Relaxed structures from a DFT study of N on O's site in amorphous InGaZnO4 of low density (5.24 g/cm³)

They can include metastable forms and reference structures, such as a clean host or a free molecule. Learned potentials proposed many of the starting structures, and made any amorphous part.

A periodic cell (Ga24In24NO95Zn24, charge +1), relaxed in r2SCAN:
168
Lattice="13.4297 0 0 0 13.4297 0 0 0 13.4297" pbc="T T T"
Ga 2.718 0.802 0.022
In 7.798 5.175 0.029
Zn 4.293 5.963 0.07
O 4.078 2.116 0.176
O 8.906 9.739 0.239
O 5.413 10.108 0.232
O 7.025 1.899 0.37
O 11.372 7.871 0.849
O 10.182 1.599 0.892
Ga 9.719 11.2 1.125
O 2.006 0.115 1.526
O 1.78 3.061 1.457
O 8.347 6.496 1.472
In 9.496 8.179 1.589
O 3.566 5.281 1.665
Ga 4.833 10.918 1.693
O 5.097 12.82 1.663
O 12.405 13.164 1.74
In 13.248 8.215 1.827
O 8.352 3.715 1.921
Ga 3.573 3.45 2.008
In 0.448 1.34 2.092
Ga 6.848 2.61 2.1
O 8.642 12.243 2.147
Zn 9.428 0.474 2.414
O 10.772 10.426 2.406
O 3.22 10.675 2.413
In 10.534 3.006 2.489
O 1.73 7.763 2.517
O 5.227 3.015 2.782
O 6.304 10.663 2.803
Zn 2.877 12.534 2.778
Zn 12.402 11.601 2.91
O 7.605 1.194 2.987
O 10.738 4.953 2.983
Zn 8.773 5.33 2.968
In 6.723 12.731 2.992
O 0.094 9.951 3.112
O 12.415 2.341 3.236
In 2.438 5.989 3.273
Zn 2.107 9.457 3.368
O 12.174 7.433 3.479
O 8.769 8.464 3.504
O 0.489 5.003 3.634
O 2.998 3.865 3.851
Ga 12.179 5.652 3.903
O 10.019 1.503 3.976
Zn 9.705 10.178 3.983
O 1.334 1.579 4.128
Ga 1.239 3.418 4.321
Ga 6.633 9.766 4.324
Ga 11.79 1.138 4.583
O 6.216 8.021 4.591
O 2.824 12.581 4.634
O 12.144 12.759 4.586
O 7.94 5.527 4.674
Zn 4.652 3.227 4.813
Ga 7.942 7.35 4.769
Zn 8.124 1.259 4.912
In 12.723 8.864 4.885
O 3.367 6.534 5.03
O 6.596 13.151 5.034
O 8.13 10.645 5.107
O 2.904 9.358 5.221
Ga 2.475 0.775 5.377
Zn 4.465 8.127 5.446
O 11.029 9.935 5.421
O 6.628 2.52 5.526
Zn 3.685 11.163 5.502
O 5.495 10.499 5.642
O 4.117 1.537 5.672
O 11.905 5.586 5.719
O 1.079 3.711 6.118
O 0.545 7.658 6.09
O 0.332 10.384 6.115
Ga 6.854 11.677 6.213
O 11.844 1.843 6.293
In 7.439 4.238 6.276
O 8.745 7.873 6.314
Ga 5.724 1 6.424
In 12.113 11.678 6.385
O 8.62 0.623 6.632
O 4.726 4.385 6.588
Ga 1.619 9.133 6.567
In 0.32 5.622 6.736
Ga 3.542 5.803 6.69
Zn 11.017 4.376 6.849
O 9.334 3.646 6.919
In 9.454 9.809 6.896
O 1.55 0.753 6.973
Zn 10.027 1.837 7.126
In 0.178 2.319 7.407
O 4.54 7.349 7.354
O 3.156 11.467 7.41
O 5.824 12.758 7.374
O 10.389 11.579 7.503
O 7.159 5.582 7.821
O 2.114 5.796 7.849
O 7.788 10.94 7.777
O 12.615 4.183 8.014
In 8.877 6.848 8.097
In 1.513 12.418 8.103
O 5.69 1.785 8.194
O 12.942 12.324 8.202
In 8.903 12.791 8.23
Zn 4.802 3.457 8.25
O 2.052 8.979 8.32
Ga 4.723 11.643 8.309
Ga 5.941 6.834 8.39
O 9.916 8.693 8.615
O 10.309 0.869 8.861
Zn 1.3 7.296 8.93
O 5.298 10 8.852
O 12.922 6.808 9.06
O 7.331 7.912 9.085
Zn 12.068 0.167 9.276
O 0.04 1.654 9.401
O 10.168 5.872 9.358
In 3.775 8.682 9.436
In 7.269 9.954 9.611
Ga 5.867 0.707 9.67
O 7.514 13.28 9.733
In 11.254 7.777 9.787
O 4.668 12.671 9.848
In 12.443 4.953 9.944
O 4.373 4.013 9.96
O 5.098 6.935 10.062
O 1.87 12.513 10.189
Zn 10.119 1.814 10.498
Zn 3.526 5.653 10.453
O 2.426 7.265 10.498
O 10.897 3.57 10.605
Zn 1.018 0.659 10.754
O 8.724 11.039 10.78
Zn 6.903 7.207 10.997
Ga 3.419 11.978 11.051
Zn 12.629 2.462 11.237
Ga 9.808 5.09 11.161
O 3.572 10.111 11.154
O 11.879 0.659 11.273
O 5.689 1.516 11.31
Ga 8.198 12.768 11.377
O 0.16 4.095 11.454
O 11.433 8.969 11.469
O 6.477 9.084 11.517
O 11.413 6.183 11.571
O 8.365 6.216 11.662
O 9.075 0.911 11.823
In 4.86 3.342 11.907
Zn 10.155 10.3 11.878
O 3.171 4.769 12.246
Zn 2 7.638 12.348
Ga 4.72 9.178 12.292
N 1.252 1.535 12.465
O 9.061 3.818 12.507
Ga 12.004 7.596 12.605
O 3.705 12.91 12.592
O 7.025 12.321 12.68
In 1.561 3.677 12.897
O 3.83 7.727 12.911
O 5.844 4.882 12.955
Zn 7.205 10.373 12.964
O 10.483 11.883 13.035
In 5.616 0.379 13.179
Ga 8.747 2.127 13.165
O 0.335 7.739 13.173
In 11.653 0.171 13.284
O 13.412 1.641 13.309

A periodic cell (Ga24In24NO95Zn24, charge +1), relaxed in HSE06:
168
Lattice="13.4297 0 0 0 13.4297 0 0 0 13.4297" pbc="T T T"
Ga 2.721 0.797 0.008
In 7.781 5.148 0.02
O 4.104 2.065 0.093
Zn 4.294 5.953 0.085
O 8.9 9.753 0.256
O 5.434 10.062 0.254
O 7.034 1.866 0.38
O 10.186 1.599 0.886
O 11.349 7.916 0.858
Ga 9.71 11.214 1.137
O 1.828 3.07 1.434
O 8.334 6.471 1.449
O 2.034 0.148 1.535
In 9.448 8.156 1.547
O 3.577 5.329 1.709
Ga 4.846 10.903 1.689
O 5.098 12.804 1.657
O 12.456 13.175 1.737
In 13.232 8.242 1.829
O 8.342 3.701 1.91
In 0.474 1.352 2.099
Ga 6.834 2.606 2.09
Ga 3.561 3.512 2.065
O 8.592 12.287 2.073
Zn 9.38 0.503 2.405
O 10.757 10.512 2.446
O 3.229 10.682 2.401
In 10.556 2.995 2.469
O 1.707 7.783 2.515
O 5.215 3.021 2.77
O 6.295 10.674 2.824
Zn 2.935 12.551 2.757
Zn 8.782 5.312 2.949
Zn 12.392 11.634 2.934
O 7.572 1.203 3.008
O 10.755 4.933 2.955
In 6.709 12.737 2.989
O 0.072 9.955 3.121
O 12.415 2.323 3.225
In 2.419 6.031 3.282
Zn 2.093 9.484 3.354
O 12.202 7.423 3.476
O 8.801 8.421 3.484
O 0.506 4.993 3.596
O 3.006 3.9 3.882
Ga 12.198 5.641 3.871
O 10.013 1.518 3.961
Zn 9.704 10.129 3.994
O 1.351 1.611 4.125
Ga 1.256 3.442 4.339
Ga 6.607 9.776 4.342
Ga 11.773 1.164 4.596
O 6.219 8.027 4.583
O 2.835 12.599 4.619
O 12.138 12.793 4.64
O 7.948 5.529 4.659
Zn 4.657 3.241 4.842
Ga 7.942 7.351 4.761
Zn 8.114 1.255 4.925
In 12.714 8.855 4.883
O 3.342 6.547 5.037
O 6.599 13.144 5.034
O 8.119 10.62 5.114
O 2.884 9.361 5.223
Ga 2.478 0.784 5.365
Zn 4.456 8.124 5.442
O 11.024 9.913 5.434
Zn 3.654 11.165 5.514
O 6.642 2.53 5.564
O 4.124 1.534 5.662
O 11.937 5.534 5.679
O 5.48 10.51 5.652
O 1.069 3.727 6.127
O 0.514 7.655 6.104
O 0.309 10.362 6.111
Ga 6.853 11.673 6.214
O 11.83 1.961 6.281
In 7.497 4.243 6.265
O 8.735 7.861 6.314
Ga 5.717 0.997 6.426
In 12.107 11.652 6.397
O 8.661 0.566 6.614
O 4.687 4.384 6.608
Ga 1.601 9.121 6.567
Zn 11.111 4.214 6.727
Ga 3.53 5.811 6.692
In 0.307 5.629 6.752
O 9.361 3.635 6.912
In 9.452 9.789 6.902
O 1.558 0.781 6.967
Zn 10 1.818 7.163
O 4.557 7.338 7.336
In 0.196 2.336 7.422
O 3.139 11.498 7.42
O 5.822 12.751 7.368
O 10.399 11.54 7.527
O 7.176 5.59 7.794
O 2.099 5.812 7.84
O 7.792 10.928 7.778
O 12.638 4.189 8.032
In 8.893 6.841 8.095
In 1.519 12.468 8.113
O 5.671 1.77 8.192
O 12.955 12.347 8.178
In 8.917 12.761 8.226
Zn 4.785 3.443 8.259
O 2.069 8.963 8.308
Ga 4.715 11.646 8.302
Ga 5.958 6.84 8.37
O 9.957 8.656 8.577
O 10.307 0.844 8.877
Zn 1.3 7.295 8.947
O 5.284 10.004 8.854
O 12.922 6.81 9.115
O 7.346 7.916 9.075
Zn 12.073 0.159 9.291
O 0.046 1.64 9.397
O 10.151 5.894 9.402
In 3.774 8.681 9.442
In 7.248 9.954 9.605
Ga 5.871 0.696 9.66
O 7.522 13.274 9.705
In 11.25 7.772 9.802
O 4.664 12.667 9.842
O 4.368 4.008 9.972
In 12.426 4.955 9.955
O 5.105 6.941 10.032
O 1.872 12.518 10.187
Zn 10.116 1.808 10.505
Zn 3.544 5.661 10.477
O 2.437 7.279 10.508
O 10.897 3.57 10.617
Zn 1.012 0.654 10.774
O 8.7 11.031 10.788
Zn 6.911 7.214 10.982
Ga 3.419 11.968 11.045
Zn 12.627 2.471 11.242
Ga 9.807 5.098 11.182
O 3.582 10.104 11.158
O 11.899 0.658 11.298
O 5.725 1.515 11.29
Ga 8.172 12.771 11.358
O 0.161 4.1 11.458
O 11.413 8.963 11.469
O 6.467 9.086 11.503
O 11.406 6.178 11.608
O 8.343 6.197 11.675
O 9.066 0.897 11.82
In 4.865 3.325 11.895
Zn 10.165 10.327 11.881
O 3.177 4.761 12.26
Ga 4.721 9.17 12.301
Zn 1.989 7.668 12.354
N 1.237 1.539 12.484
O 9.048 3.804 12.503
Ga 11.989 7.607 12.621
O 6.982 12.318 12.637
O 3.693 12.886 12.587
In 1.577 3.664 12.876
O 3.829 7.72 12.907
Zn 7.202 10.38 12.944
O 5.835 4.849 12.967
O 10.518 11.877 13.06
In 5.601 0.381 13.158
Ga 8.743 2.114 13.161
O 0.316 7.776 13.183
In 11.678 0.162 13.304
O 0.005 1.637 13.323

A periodic cell (Ga24In24NO95Zn24, net moment 1 μB), relaxed in r2SCAN:
168
Lattice="13.4297 0 0 0 13.4297 0 0 0 13.4297" pbc="T T T"
In 11.488 0.289 0.034
In 7.811 5.22 0.034
O 4.159 2.099 0.134
Zn 4.3 5.968 0.106
O 8.901 9.759 0.212
O 5.421 10.089 0.245
O 6.992 1.837 0.366
O 12.484 2.403 0.754
O 11.395 7.905 0.782
O 9.949 1.579 0.958
Ga 9.608 11.258 1.124
O 1.945 0.072 1.302
O 1.809 3.008 1.476
O 8.563 6.489 1.452
In 9.558 8.244 1.61
O 3.5 5.272 1.673
Ga 4.788 10.9 1.69
O 5.049 12.815 1.666
O 8.004 3.883 1.768
In 13.241 8.097 1.785
O 12.457 13.159 1.761
In 0.496 1.317 2.088
Ga 6.732 2.625 2.063
Ga 3.515 3.461 2.125
O 8.563 12.261 2.219
In 11.104 2.841 2.322
O 3.111 10.688 2.263
O 10.687 10.42 2.359
Zn 9.271 0.549 2.466
O 1.693 7.728 2.553
Zn 2.913 12.611 2.619
O 5.122 2.92 2.841
Zn 12.391 11.523 2.824
Zn 8.856 5.174 2.913
O 6.218 10.694 2.853
O 7.511 1.262 3.042
O 10.77 4.713 3.019
O 0.019 9.857 3.008
In 6.626 12.772 3.047
In 2.377 5.967 3.337
Zn 2.054 9.495 3.306
O 12.062 7.302 3.424
O 8.704 8.542 3.477
O 12.696 2.261 3.64
O 0.418 4.965 3.672
O 1.7 1.536 3.914
O 10.12 1.511 3.921
O 2.931 3.925 3.927
Ga 12.092 5.548 4.004
Zn 9.667 10.238 3.977
Ga 1.137 3.294 4.252
Ga 6.64 9.755 4.325
O 3.104 12.591 4.477
O 12.128 12.624 4.514
O 8.032 5.532 4.634
O 6.217 8.004 4.553
Ga 11.754 0.982 4.688
Ga 7.958 7.347 4.709
In 12.673 8.712 4.801
Zn 8.163 1.33 4.915
Zn 4.623 3.232 4.866
O 3.391 6.553 5.032
O 8.11 10.67 5.118
O 6.642 13.162 5.087
O 2.913 9.35 5.152
Ga 2.624 0.717 5.293
Zn 4.482 8.148 5.421
O 11.002 9.84 5.382
O 6.666 2.577 5.533
Zn 3.635 11.144 5.542
O 5.48 10.46 5.671
O 4.183 1.553 5.774
O 11.829 5.547 5.842
O 0.337 10.204 5.856
O 0.552 7.528 6.011
O 0.978 3.611 6.051
Ga 6.811 11.649 6.236
In 7.5 4.287 6.261
O 8.687 7.925 6.281
In 12.181 11.501 6.26
Ga 5.826 1.028 6.458
O 11.801 1.415 6.49
Ga 1.609 9.03 6.462
O 4.762 4.401 6.595
O 1.506 0.692 6.742
O 8.548 0.769 6.699
In 0.318 5.519 6.709
Ga 3.577 5.81 6.679
In 9.455 9.842 6.879
O 9.37 3.713 6.981
Zn 10.005 1.931 7.191
In 0.156 2.24 7.332
Zn 10.93 4.678 7.349
O 4.546 7.373 7.342
O 3.057 11.596 7.416
O 10.379 11.694 7.353
O 5.837 12.761 7.409
O 7.17 5.645 7.797
O 2.125 5.7 7.8
O 7.808 10.941 7.783
O 12.68 4.077 8.137
In 8.877 6.916 8.062
O 13.022 11.942 8.088
O 5.784 1.805 8.22
O 2.067 8.902 8.21
In 8.853 12.825 8.196
Zn 4.886 3.473 8.255
Ga 4.633 11.708 8.296
In 1.483 12.695 8.267
Ga 5.969 6.91 8.368
O 10.062 8.651 8.506
Zn 11.948 13.391 8.566
O 5.259 10.07 8.835
O 10.316 0.821 8.922
Zn 1.358 7.221 8.855
O 0.093 1.096 9.055
O 12.992 6.697 9.077
O 7.362 7.998 9.068
O 10.207 5.747 9.156
In 3.754 8.729 9.409
In 7.216 10.042 9.631
Ga 5.873 0.693 9.678
In 11.331 7.722 9.734
O 4.554 12.751 9.821
O 7.485 13.19 9.754
O 4.456 4.039 9.96
O 5.132 6.998 10.038
In 12.626 4.863 10.073
O 1.726 12.567 10.345
O 2.459 7.262 10.447
Zn 3.63 5.688 10.46
Zn 10.531 1.701 10.586
O 11.02 3.602 10.782
O 8.767 11.034 10.772
Zn 0.592 0.77 10.862
Zn 6.918 7.241 10.98
Ga 3.32 12.015 11.044
Ga 9.802 5.075 11.097
O 3.551 10.131 11.131
O 5.758 1.52 11.303
O 11.455 8.987 11.402
Ga 8.285 12.775 11.385
O 11.37 6.246 11.453
O 6.453 9.116 11.499
O 8.391 6.222 11.576
O 12.142 1.05 11.656
O 9.19 0.916 11.801
O 0.091 4.35 11.845
In 4.915 3.347 11.912
Zn 10.175 10.297 11.906
N 1.616 1.713 12.154
O 3.229 4.817 12.227
Zn 12.262 2.977 12.349
Zn 2.01 7.59 12.3
Ga 4.687 9.207 12.287
O 9.033 3.825 12.46
Ga 12.015 7.617 12.54
O 3.779 12.831 12.606
O 7.1 12.321 12.688
O 5.864 4.975 12.883
O 3.826 7.733 12.899
Zn 7.193 10.373 12.945
In 1.685 3.713 12.957
Ga 8.671 2.142 13.106
O 0.344 7.677 13.119
O 10.424 11.947 13.055
In 5.639 0.339 13.151
Ga 2.791 0.815 13.312

A periodic cell (Ga24In24NO95Zn24, net moment 1 μB), relaxed in HSE06:
168
Lattice="13.4297 0 0 0 13.4297 0 0 0 13.4297" pbc="T T T"
In 7.785 5.193 0.017
In 11.507 0.283 0.054
O 4.187 2.059 0.07
Zn 4.289 5.962 0.119
O 8.898 9.775 0.227
O 5.44 10.061 0.257
O 7.009 1.804 0.382
O 12.509 2.421 0.775
O 11.374 7.925 0.792
O 9.976 1.598 0.944
Ga 9.613 11.267 1.136
O 1.963 0.094 1.311
O 8.545 6.47 1.41
O 1.847 3.013 1.453
In 9.512 8.221 1.564
O 3.508 5.308 1.715
Ga 4.812 10.899 1.685
O 5.07 12.805 1.66
O 7.96 3.891 1.758
In 13.221 8.117 1.79
O 12.495 13.176 1.76
In 0.519 1.336 2.089
Ga 6.711 2.621 2.057
Ga 3.5 3.509 2.169
O 8.538 12.311 2.151
In 11.134 2.837 2.332
O 3.137 10.679 2.257
Zn 9.25 0.592 2.445
O 10.685 10.48 2.39
O 1.667 7.728 2.547
Zn 2.916 12.592 2.614
O 5.105 2.931 2.834
Zn 12.388 11.543 2.838
Zn 8.85 5.168 2.888
O 6.226 10.702 2.865
O 10.771 4.701 3.016
O 0.014 9.857 3.014
In 6.639 12.777 3.036
O 7.496 1.277 3.055
In 2.348 5.985 3.346
Zn 2.056 9.493 3.288
O 12.087 7.299 3.433
O 8.755 8.489 3.459
O 12.71 2.257 3.645
O 0.411 4.96 3.67
O 10.142 1.509 3.904
O 1.699 1.554 3.922
O 2.913 3.945 3.948
Ga 12.088 5.547 4.003
Zn 9.683 10.175 3.991
Ga 1.125 3.301 4.27
Ga 6.618 9.77 4.343
O 6.233 8.014 4.55
O 3.035 12.573 4.484
O 12.14 12.628 4.542
O 8.043 5.534 4.627
Ga 11.762 0.984 4.693
Ga 7.969 7.349 4.709
In 12.68 8.705 4.806
Zn 8.153 1.32 4.922
Zn 4.613 3.24 4.88
O 3.367 6.549 5.032
O 8.111 10.641 5.121
O 6.659 13.156 5.078
O 2.909 9.342 5.151
Ga 2.615 0.716 5.289
Zn 4.478 8.123 5.404
O 11.012 9.816 5.406
Zn 3.619 11.142 5.549
O 6.681 2.585 5.57
O 4.199 1.525 5.723
O 5.476 10.481 5.675
O 11.836 5.54 5.841
O 0.329 10.182 5.867
O 0.542 7.523 6.022
O 0.959 3.619 6.063
Ga 6.824 11.651 6.231
In 7.555 4.285 6.251
O 8.7 7.919 6.283
In 12.183 11.481 6.263
Ga 5.816 1.026 6.453
O 11.824 1.434 6.489
Ga 1.61 9.015 6.46
O 4.701 4.384 6.608
O 8.599 0.738 6.681
In 0.312 5.518 6.711
Ga 3.554 5.81 6.679
O 1.551 0.736 6.776
In 9.462 9.831 6.891
O 9.394 3.708 6.993
Zn 10.023 1.922 7.199
In 0.163 2.252 7.349
O 4.552 7.354 7.316
Zn 10.944 4.69 7.366
O 3.066 11.609 7.426
O 10.396 11.663 7.376
O 5.842 12.758 7.393
O 2.103 5.715 7.796
O 7.174 5.651 7.763
O 7.818 10.941 7.782
In 8.866 6.922 8.066
O 13.046 11.964 8.058
O 5.748 1.791 8.211
O 12.693 4.096 8.16
O 2.087 8.891 8.202
In 8.877 12.816 8.185
Zn 4.845 3.453 8.261
Ga 5.963 6.901 8.346
Ga 4.646 11.71 8.291
In 1.497 12.708 8.257
O 10.052 8.642 8.517
Zn 11.966 13.398 8.561
O 5.255 10.071 8.842
O 10.325 0.808 8.93
Zn 1.351 7.227 8.87
O 0.093 1.11 9.059
O 12.987 6.715 9.142
O 7.349 7.995 9.054
O 10.197 5.766 9.156
In 3.752 8.732 9.418
In 7.212 10.032 9.619
Ga 5.88 0.692 9.669
In 11.314 7.721 9.747
O 7.5 13.204 9.719
O 4.57 12.743 9.819
O 4.428 4.031 9.969
O 5.123 6.996 10.008
In 12.615 4.873 10.093
O 1.74 12.563 10.326
Zn 3.628 5.694 10.483
O 2.46 7.279 10.456
Zn 10.528 1.694 10.598
O 11.012 3.611 10.789
O 8.743 11.031 10.777
Zn 0.585 0.743 10.862
Zn 6.908 7.242 10.964
Ga 3.329 12.01 11.035
Ga 9.794 5.075 11.107
O 3.561 10.126 11.135
O 5.792 1.528 11.285
O 11.437 8.988 11.401
Ga 8.257 12.784 11.357
O 11.347 6.255 11.473
O 6.446 9.113 11.487
O 8.363 6.196 11.564
O 12.136 1.052 11.685
O 9.177 0.903 11.798
O 0.094 4.338 11.842
In 4.912 3.337 11.895
Zn 10.186 10.332 11.902
N 1.613 1.699 12.159
O 3.222 4.806 12.243
Zn 1.997 7.631 12.305
Ga 4.691 9.203 12.296
Zn 12.26 2.977 12.363
O 9.014 3.813 12.455
Ga 11.997 7.634 12.551
O 7.064 12.32 12.64
O 3.78 12.82 12.595
In 1.687 3.694 12.939
O 5.846 4.959 12.873
O 3.821 7.733 12.897
Zn 7.195 10.38 12.922
In 5.638 0.344 13.131
Ga 8.671 2.129 13.103
O 0.323 7.715 13.127
O 10.463 11.942 13.08
Ga 2.804 0.804 13.308

A periodic cell (Ga24In24NO95Zn24, charge -1), relaxed in r2SCAN:
168
Lattice="13.4297 0 0 0 13.4297 0 0 0 13.4297" pbc="T T T"
In 7.544 5.129 0.034
Zn 4.256 5.993 0.06
O 8.912 9.76 0.264
O 5.459 10.091 0.272
O 4.335 2.127 0.528
O 12.54 2.34 0.52
O 7.076 1.647 0.554
O 11.353 8.01 0.841
O 10.005 1.575 0.918
O 1.969 0.099 1.168
Ga 9.648 11.263 1.159
O 1.816 3.036 1.356
O 8.36 6.433 1.431
In 9.445 8.124 1.543
O 7.926 3.83 1.748
O 3.681 5.229 1.682
Ga 4.836 10.852 1.746
O 5.085 12.765 1.736
In 13.272 8.213 1.794
O 12.466 13.208 1.757
In 0.536 1.342 1.969
Ga 3.623 3.38 2.015
In 11.185 2.877 2.149
O 8.543 12.334 2.127
Ga 6.715 2.546 2.178
O 3.132 10.679 2.242
Zn 9.299 0.594 2.478
O 1.739 7.766 2.533
O 10.74 10.593 2.456
Zn 2.933 12.622 2.511
O 10.812 4.787 2.776
Zn 8.85 5.113 2.841
O 6.263 10.642 2.906
O 5.169 2.942 3.015
Zn 12.393 11.65 2.951
O 0.069 9.954 3.074
In 6.679 12.736 3.088
O 7.564 1.245 3.189
In 2.441 5.952 3.218
Zn 2.097 9.506 3.325
O 0.467 4.998 3.426
O 12.128 7.413 3.404
O 12.781 2.374 3.493
O 8.785 8.452 3.477
Ga 12.174 5.614 3.747
O 1.708 1.526 3.812
O 10.241 1.633 3.769
O 2.912 3.897 3.813
Zn 9.687 10.174 3.985
Ga 1.123 3.322 4.114
Ga 6.623 9.736 4.416
O 3.076 12.557 4.401
Ga 11.807 1.137 4.614
O 8.053 5.455 4.599
O 6.233 7.975 4.599
Ga 7.975 7.281 4.695
O 12.168 12.767 4.676
In 12.676 8.846 4.817
Zn 4.477 3.242 4.892
O 3.345 6.531 4.995
Zn 8.098 1.194 5.06
O 6.603 13.119 5.125
Ga 2.558 0.679 5.197
O 2.902 9.377 5.191
O 8.131 10.608 5.154
Zn 4.445 8.106 5.414
O 11.01 9.915 5.408
Zn 3.669 11.176 5.532
O 11.893 5.484 5.561
O 6.69 2.446 5.743
O 5.494 10.479 5.735
O 4.081 1.529 5.79
O 1.011 3.689 5.922
O 0.491 7.629 6.029
O 0.305 10.341 6.013
In 7.524 4.227 6.246
O 11.794 1.974 6.277
O 8.724 7.798 6.28
Ga 6.866 11.658 6.291
Ga 5.673 1.018 6.547
Zn 11.126 4.083 6.539
Ga 1.578 9.106 6.502
In 12.172 11.651 6.477
O 8.903 0.433 6.582
O 1.383 0.64 6.607
O 4.627 4.345 6.619
In 0.278 5.586 6.638
Ga 3.501 5.806 6.662
In 9.466 9.723 6.887
O 9.374 3.6 6.967
Zn 10.046 1.799 7.276
In 0.237 2.311 7.256
O 4.528 7.326 7.3
O 3.126 11.675 7.415
O 5.876 12.78 7.457
O 10.473 11.406 7.606
O 7.128 5.579 7.77
O 2.04 5.771 7.771
O 7.83 10.916 7.807
O 12.624 4.119 7.939
In 8.888 6.776 8.08
O 2.031 8.947 8.236
In 1.523 12.736 8.216
O 5.61 1.797 8.318
Zn 4.745 3.491 8.32
Ga 5.939 6.88 8.344
Ga 4.69 11.689 8.333
O 12.977 12.287 8.312
In 9.061 12.694 8.299
O 10.013 8.543 8.522
O 5.258 10.009 8.795
O 10.479 0.799 8.942
Zn 1.267 7.26 8.895
O 0.427 1.424 9.111
O 12.9 6.713 9.108
O 7.352 7.924 9.05
O 10.091 5.806 9.445
In 3.711 8.763 9.45
Zn 12.31 0.217 9.511
In 7.22 9.968 9.613
Ga 5.958 0.696 9.745
O 7.644 13.333 9.721
In 11.239 7.688 9.843
In 12.358 4.818 9.881
O 4.819 12.631 9.919
O 4.243 4.06 10.013
O 5.095 6.981 10.013
O 2.018 12.84 10.248
O 2.422 7.379 10.428
Zn 1.627 1.388 10.53
Zn 3.542 5.75 10.501
Zn 10.22 1.77 10.554
O 8.793 11.036 10.718
O 10.854 3.574 10.777
Zn 6.844 7.222 10.977
O 3.586 10.218 11.147
Ga 3.463 12.095 11.091
Ga 9.711 5.113 11.251
O 12.016 0.87 11.439
O 5.819 1.486 11.397
O 0.093 4.052 11.419
Ga 8.28 12.752 11.374
O 11.423 8.961 11.466
O 6.447 9.127 11.486
O 11.334 6.176 11.641
O 8.253 6.24 11.731
O 9.113 0.906 11.856
N 2.533 2.175 11.928
In 4.595 3.123 11.881
Zn 10.175 10.308 11.913
Zn 12.289 2.758 12.042
O 2.712 5.405 12.311
Ga 4.672 9.256 12.308
Zn 2.005 7.334 12.368
O 8.892 3.815 12.494
Ga 11.985 7.592 12.626
O 7.091 12.244 12.633
O 3.84 12.914 12.668
O 5.626 4.797 12.764
In 1.546 3.817 12.859
O 3.849 7.793 12.924
Zn 7.219 10.325 12.95
O 10.435 11.925 13.055
In 5.715 0.268 13.245
Ga 8.642 2.133 13.177
O 0.314 7.665 13.181
Ga 2.916 1.006 13.337
In 11.521 0.265 13.388
